Relaxed surfaces of ScPt6Bi2 (I4mm)

Miller indices refer to the conventional cell with roughly a = 4.0 Å, c = 21.4 Å. A slab's termination, or an adsorbate's site, needn't be the most stable one. Unless it was free, the lattice is the bulk crystal's, which may come from another functional.

A (001) slab (2 Bi, 6 Pt and 1 Sc atoms), relaxed in r2SCAN with the first 2 atoms held:
9
Lattice="4.0129 0 0 0 4.0129 0 0 0 22.9965" pbc="T T F"
Pt 0 0 11.292
Sc 2.006 2.006 11.304
Bi 0 0 7.447
Pt 2.006 0 9.323
Pt 0 2.006 9.323
Pt 2.006 0 13.26
Pt 0 2.006 13.26
Pt 2.006 2.006 15.227
Bi 0 0 15.589

A (114) slab (10 Bi, 30 Pt and 5 Sc atoms), relaxed in r2SCAN with the first 14 atoms held:
45
Lattice="5.6751 0 0 2.8375 12.2114 0 0 0 26.2973" pbc="T T F"
Bi 2.838 2.191 11.31
Bi 5.675 10.517 12.475
Pt 2.838 10.679 12.56
Pt 4.256 8.016 12.765
Pt 7.094 8.016 12.765
Pt 2.838 5.593 13.095
Sc 5.675 5.604 13.101
Pt 1.419 3.182 13.432
Pt 4.256 3.182 13.432
Bi 5.675 0.873 13.822
Bi 2.838 9.198 14.987
Pt 5.675 9.36 15.073
Pt 4.256 6.697 15.277
Pt 7.094 6.697 15.277
Bi 2.838 0.635 7.081
Pt 5.677 1.004 7.615
Pt 4.182 10.674 7.937
Pt 7.167 10.673 7.937
Pt 2.838 8.3 8.117
Sc 5.674 8.282 8.16
Pt 1.508 5.978 8.444
Pt 4.167 5.977 8.445
Bi 5.676 3.65 8.606
Pt 5.675 12.181 9.775
Bi 2.837 12.04 10.101
Pt 4.248 9.356 10.346
Pt 7.101 9.355 10.346
Sc 2.838 6.916 10.622
Pt 5.675 6.899 10.612
Pt 1.398 4.461 10.891
Pt 4.278 4.461 10.891
Sc 2.838 4.271 15.607
Pt 5.675 4.287 15.615
Pt 1.425 1.86 15.908
Pt 4.251 1.86 15.908
Bi 5.675 11.715 16.342
Bi 5.676 7.744 17.583
Pt 2.837 8.065 17.654
Pt 1.491 5.341 17.751
Pt 4.185 5.341 17.752
Pt 2.838 2.993 18.078
Sc 5.675 2.97 18.065
Pt 1.423 0.581 18.361
Pt 4.254 0.58 18.36
Bi 2.839 10.573 18.898

A (101) slab (6 Bi, 18 Pt and 3 Sc atoms), relaxed in r2SCAN with the first 9 atoms held:
27
Lattice="4.0129 0 0 -2.0064 10.9972 0 0 0 25.8675" pbc="T T F"
Pt 0 7.561 11.396
Sc 2.006 9.518 11.759
Pt 2.006 0.467 12.12
Pt 0 2.691 12.533
Bi 0 5.362 13.028
Pt 2.006 7.195 13.368
Pt 0 9.139 13.729
Pt 0 0.101 14.093
Bi 2.006 2.145 14.472
Pt 0 8.667 7.503
Sc 2.006 10.399 7.95
Pt 2.006 1.377 8.477
Pt 0.001 3.336 8.63
Bi -0.001 6.155 8.848
Pt 2.006 7.966 9.426
Pt 0 9.946 9.832
Pt -0.001 0.898 10.282
Bi 2.007 3.18 10.56
Pt 0 6.773 15.335
Sc 2.007 8.753 15.644
Pt 0 10.804 15.995
Pt 0 2.021 16.931
Pt 2.006 6.514 17.227
Bi 0 4.723 17.327
Pt 0 8.429 17.555
Pt 2.007 10.298 17.842
Bi 2.007 1.052 18.599

A (116) slab (10 Bi, 30 Pt and 5 Sc atoms), relaxed in r2SCAN with the first 9 atoms held:
45
Lattice="5.6751 0 0 0 13.7614 0 0 0 24.3673" pbc="T T F"
Bi 0 1.945 11.909
Pt 1.419 4.287 11.947
Pt 4.256 4.287 11.947
Sc 0 6.728 12.064
Pt 2.838 6.718 12.056
Pt 1.419 9.161 12.173
Pt 4.256 9.161 12.173
Bi 0 11.673 12.345
Pt 2.838 11.817 12.458
Bi 0 1.223 7.439
Bi 0 5.72 7.358
Pt 1.509 8.002 7.582
Pt 4.166 8.002 7.582
Sc 0 10.298 7.69
Pt 2.838 10.346 7.653
Pt 1.487 12.687 7.904
Pt 4.188 12.687 7.904
Pt 2.838 1.415 8.026
Bi 2.838 3.717 9.573
Pt 1.402 6.033 9.709
Pt 4.274 6.033 9.709
Pt 0 8.488 9.865
Sc 2.838 8.495 9.893
Pt 0 0.049 9.978
Pt 1.429 10.94 10.037
Pt 4.246 10.94 10.037
Bi 2.838 13.586 10.316
Pt 1.425 2.527 14.144
Pt 4.25 2.527 14.144
Bi 2.838 0.12 14.212
Pt 0 4.989 14.281
Sc 2.838 4.995 14.254
Pt 1.394 7.504 14.351
Pt 4.281 7.504 14.351
Bi 2.838 9.957 14.736
Pt 0 10.326 14.997
Pt 1.422 0.873 16.373
Pt 4.253 0.873 16.373
Sc 0 3.218 16.478
Pt 2.838 3.269 16.45
Pt 1.456 5.573 16.552
Pt 4.219 5.573 16.552
Pt 2.838 7.888 16.759
Bi 0 8.096 16.824
Bi 0 12.402 16.753

A (113) slab (16 Bi, 48 Pt and 8 Sc atoms), relaxed in r2SCAN with the first 29 atoms held:
72
Lattice="5.6751 0 0 2.8375 23.2403 0 0 0 25.3274" pbc="T T F"
Pt 2.838 22.175 10.681
Sc 5.675 22.187 10.686
Bi 2.838 14.863 10.852
Pt 5.675 15.033 10.919
Pt 4.256 19.815 11.277
Pt 7.094 19.815 11.277
Pt 4.256 12.408 11.41
Pt 7.094 12.408 11.41
Bi 5.675 17.561 11.914
Sc 2.838 10.047 12.006
Pt 5.675 10.035 12.001
Bi 5.675 2.723 12.172
Pt 2.838 2.894 12.239
Pt 1.419 7.675 12.597
Pt 4.256 7.675 12.597
Pt 1.419 0.268 12.731
Pt 4.256 0.268 12.731
Bi 2.838 5.421 13.234
Sc 2.838 21.147 13.326
Pt 5.675 21.135 13.321
Bi 5.675 13.824 13.492
Pt 2.838 13.994 13.56
Pt 4.256 18.776 13.917
Pt 7.094 18.776 13.917
Pt 1.419 11.369 14.051
Pt 4.256 11.369 14.051
Pt 2.838 8.996 14.641
Sc 5.675 9.008 14.646
Bi 2.838 16.521 14.554
Pt 1.389 2.275 7.713
Pt 4.286 2.275 7.713
Bi 2.838 8.951 7.688
Pt 5.675 23.233 8.043
Sc 2.838 23.197 8.128
Bi 5.675 15.671 8.17
Pt 2.838 15.985 8.354
Pt 4.348 20.966 8.646
Pt 7.003 20.966 8.646
Pt 4.221 13.422 8.846
Pt 7.129 13.422 8.846
Bi 2.838 18.694 9.139
Pt 5.675 4.059 9.268
Pt 2.838 11.132 9.284
Sc 5.675 11.1 9.411
Bi 2.838 3.864 9.541
Pt 1.427 8.768 9.948
Pt 4.248 8.768 9.948
Pt 1.427 1.307 10.22
Pt 4.248 1.307 10.22
Bi 5.675 6.511 10.455
Bi 2.838 1.731 14.849
Pt 5.675 1.837 14.981
Pt 1.414 6.607 15.207
Pt 4.261 6.607 15.207
Pt 4.26 22.543 15.312
Pt 7.09 22.543 15.312
Sc 5.675 20.034 15.984
Pt 2.838 20.054 15.968
Bi 5.675 4.365 16.065
Bi 2.838 12.756 16.203
Pt 5.675 13.02 16.223
Pt 4.252 17.706 16.501
Pt 7.099 17.706 16.501
Pt 1.351 10.37 16.627
Pt 4.324 10.37 16.627
Sc 2.838 8.128 17.205
Pt 5.675 8.118 17.274
Bi 5.675 15.587 17.299
Pt 5.675 22.083 17.588
Bi 2.838 22.08 17.736
Pt 1.506 5.882 17.819
Pt 4.169 5.882 17.819

A (314) slab (18 Bi, 54 Pt and 9 Sc atoms), relaxed in r2SCAN with the first 34 atoms held:
81
Lattice="11.1787 0 0 1.4405 12.6078 0 0 0 26.0187" pbc="T T F"
Pt 0.819 1.822 10.828
Pt 1.539 8.126 10.828
Pt 9.711 0.168 10.99
Sc 10.444 6.47 10.993
Pt 8.158 4.815 11.156
Pt 8.878 11.119 11.156
Bi 6.715 9.451 11.348
Bi 3.911 12.325 11.921
Pt 3.368 6.001 11.963
Pt 0.819 4.377 12.063
Pt 1.539 10.681 12.063
Sc 9.723 2.721 12.229
Pt 10.431 9.026 12.226
Pt 7.438 1.066 12.392
Pt 8.158 7.37 12.392
Bi 5.995 5.701 12.583
Pt 2.648 2.252 13.198
Bi 3.191 8.576 13.156
Pt 0.099 0.627 13.299
Pt 0.819 6.931 13.299
Pt 9.711 5.277 13.461
Sc 10.444 11.579 13.464
Pt 7.438 3.621 13.627
Pt 8.158 9.924 13.627
Bi 5.275 1.952 13.819
Bi 2.471 4.827 14.392
Pt 3.368 11.11 14.434
Pt 11.278 3.182 14.534
Pt 11.998 9.486 14.534
Pt 8.991 1.527 14.697
Sc 9.723 7.83 14.7
Pt 7.438 6.175 14.862
Pt 8.158 12.479 14.862
Bi 5.995 10.81 15.054
Bi 9.557 9.705 7.327
Bi 3.666 11.532 7.39
Pt 11.944 11.341 7.489
Pt 2.326 9.34 8.527
Sc 10.458 1.306 8.639
Pt 4.17 4.753 8.578
Pt 11.214 7.771 8.573
Bi 6.942 4.374 8.693
Pt 9.694 12.196 8.665
Pt 1.874 3.164 8.82
Pt 9.027 6.156 8.844
Pt 3.331 0.718 9.364
Bi 3.907 7.336 9.452
Pt 1.561 5.655 9.624
Pt 10.495 3.896 9.693
Pt 2.301 11.914 9.724
Sc 11.215 10.219 9.849
Pt 4.636 10.317 9.802
Bi 6.032 0.577 9.93
Pt 8.205 2.27 9.868
Pt 8.894 8.63 9.874
Bi 3.675 3.298 10.769
Bi 1.802 1.131 15.681
Pt 11.299 5.775 15.711
Pt 12.021 12.054 15.699
Pt 2.597 7.419 15.807
Sc 8.982 4.073 15.876
Pt 9.742 10.355 15.879
Pt 6.627 2.434 16.114
Pt 7.428 8.667 16.063
Bi 5.227 6.964 16.372
Pt 10.67 1.953 16.889
Bi 2.354 10.007 16.933
Pt 2.041 3.703 16.996
Pt 11.29 8.296 17.036
Sc 8.197 0.369 17.124
Pt 9.11 6.579 17.177
Pt 7.615 11.154 17.349
Pt 6.773 4.912 17.367
Bi 4.645 3.281 17.744
Pt 10.632 4.369 18.001
Pt 11.151 10.893 18.148
Pt 8.378 2.906 18.222
Bi 1.49 6.178 18.181
Sc 9.019 9.125 18.268
Pt 6.957 7.446 18.458
Pt 9.859 0.738 19.03

A (215) slab (14 Bi, 42 Pt and 7 Sc atoms), relaxed in r2SCAN with the first 27 atoms held:
63
Lattice="8.9731 0 0 -4.4865 11.7065 0 0 0 25.9249" pbc="T T F"
Sc 7.178 2.077 10.835
Pt -2.692 9.178 10.804
Pt 4.487 11.612 10.765
Pt 5.384 4.26 10.901
Pt 2.692 0.249 11.594
Bi 0 9.691 11.562
Pt 0.897 2.433 11.659
Pt -0.897 4.604 11.73
Bi 6.281 6.669 11.845
Pt 5.384 0.593 12.423
Sc 3.589 2.765 12.493
Pt 2.692 9.866 12.461
Pt 1.795 4.948 12.559
Bi -3.589 10.379 13.22
Pt 8.076 0.937 13.252
Pt 6.281 3.121 13.317
Pt 4.487 5.292 13.388
Bi 2.692 7.357 13.502
Pt 1.795 1.281 14.08
Pt -0.897 10.554 14.119
Sc 0 3.453 14.151
Pt -1.795 5.636 14.217
Pt 4.487 1.625 14.909
Bi 1.795 11.067 14.877
Pt 2.692 3.809 14.974
Pt 0.897 5.979 15.045
Bi -0.897 8.045 15.16
Pt 3.782 2.64 7.637
Bi -1.531 8.789 7.595
Sc 5.512 0.598 7.734
Pt 4.895 7.891 7.918
Pt 2.981 10.008 8.028
Pt 8.14 0.927 8.358
Pt 6.452 3.04 8.447
Bi 4.648 5.193 8.399
Pt -3.47 10.583 8.439
Sc 1.843 1.41 9.131
Pt 0.824 8.523 9.071
Pt -0.826 10.928 9.111
Pt -0.042 3.394 9.196
Pt 4.474 1.72 10.046
Pt 2.71 3.933 10.036
Bi 0.816 5.889 9.994
Pt 1.798 11.233 10.083
Bi 3.53 8.501 10.165
Pt 7.225 1.93 15.669
Sc 5.388 4.175 15.747
Pt 3.653 6.398 15.83
Pt 4.48 11.182 16.012
Bi 2.737 0.124 16.614
Pt 0.891 2.326 16.563
Pt -0.875 4.456 16.691
Pt 6.343 6.635 16.721
Bi 4.682 8.708 17.137
Pt 3.578 2.684 17.358
Sc 1.81 4.857 17.386
Pt -0.034 6.996 17.479
Pt 5.438 0.197 17.576
Pt 6.111 2.965 17.999
Pt 4.429 5.143 18.114
Pt 2.603 7.371 18.129
Bi 8.045 1.019 18.206
Bi 0.833 9.325 18.546

A (325) slab (20 Bi, 60 Pt and 10 Sc atoms), relaxed in r2SCAN with the first 31 atoms held:
90
Lattice="11.1787 0 0 0.7203 14.4507 0 0 0 25.8415" pbc="T T F"
Pt 1.539 6.609 11.222
Pt 4.088 10.94 11.247
Sc 10.444 2.265 11.268
Pt 8.878 12.373 11.311
Bi 3.911 13.734 11.741
Pt 8.158 0.708 11.85
Pt 10.431 5.052 11.804
Pt 1.539 9.395 11.761
Bi 6.715 10.809 11.924
Pt 3.368 2.061 12.325
Sc 10.444 7.837 12.346
Pt 1.539 12.181 12.3
Pt 8.158 3.494 12.389
Pt 0.819 0.516 12.839
Bi 3.191 4.856 12.819
Pt 8.158 6.279 12.928
Pt 10.431 10.624 12.882
Bi 5.995 1.93 13.002
Pt 0.819 3.302 13.378
Pt 3.368 7.633 13.403
Sc 10.444 13.409 13.424
Pt 8.158 9.065 13.467
Pt 0.819 6.088 13.917
Bi 3.191 10.427 13.897
Pt 9.711 1.745 13.96
Pt 8.158 11.851 14.006
Bi 5.995 7.502 14.08
Pt 7.438 0.186 14.545
Sc 9.723 4.53 14.502
Pt 0.819 8.874 14.456
Pt 3.368 13.204 14.481
Pt 0.836 11.695 7.723
Pt 2.327 1.659 7.829
Bi 4.304 11.515 8.132
Pt 2.211 4.371 8.235
Pt 9.829 10.285 8.159
Sc 0.783 14.43 8.187
Bi 7.915 8.415 8.256
Pt 11.187 2.791 8.589
Pt 9.771 12.879 8.602
Pt 2.261 7.056 8.699
Pt 4.767 14.206 8.937
Pt 9.026 1.293 9.164
Sc 11.155 5.548 9.171
Pt 2.333 9.832 9.183
Pt 5.99 9.821 9.498
Pt 11.177 8.313 9.581
Bi 7.523 14.103 9.579
Bi 4.117 2.592 9.693
Pt 8.99 3.903 9.657
Pt 4.26 5.383 9.662
Pt 2.366 12.715 9.69
Pt 8.945 6.795 10.193
Sc 11.2 11.127 10.25
Pt 1.564 1.035 10.289
Bi 4.1 8.048 10.562
Bi 6.787 5.206 10.678
Pt 8.869 9.544 10.708
Pt 1.581 3.813 10.795
Pt 11.164 13.919 10.771
Pt 0.831 11.684 14.9
Bi 2.622 1.587 15.047
Pt 7.456 2.991 15.07
Pt 9.716 7.311 15.051
Bi 5.961 13.054 15.19
Pt 0.834 14.415 15.504
Pt 2.582 4.384 15.593
Pt 7.422 5.765 15.624
Sc 9.671 10.109 15.577
Pt 0.19 2.685 15.99
Bi 2.483 7.215 16.112
Pt 7.433 8.568 16.202
Pt 9.755 12.879 16.163
Bi 5.216 4.222 16.343
Sc 9.017 1.172 16.572
Pt 11.353 5.574 16.608
Pt 2.794 10.017 16.705
Pt 7.441 11.372 16.669
Pt 11.259 8.374 17.072
Pt 9.176 3.879 17.225
Bi 2.357 12.89 17.165
Pt 7.45 14.105 17.175
Pt 11.429 10.99 17.397
Bi 5.423 9.822 17.482
Sc 9.032 6.759 17.572
Pt 2.231 1.272 17.686
Pt 6.824 2.411 17.678
Pt 7.067 5.11 18.225
Bi 4.783 0.911 18.523
Bi 0.482 3.572 18.475
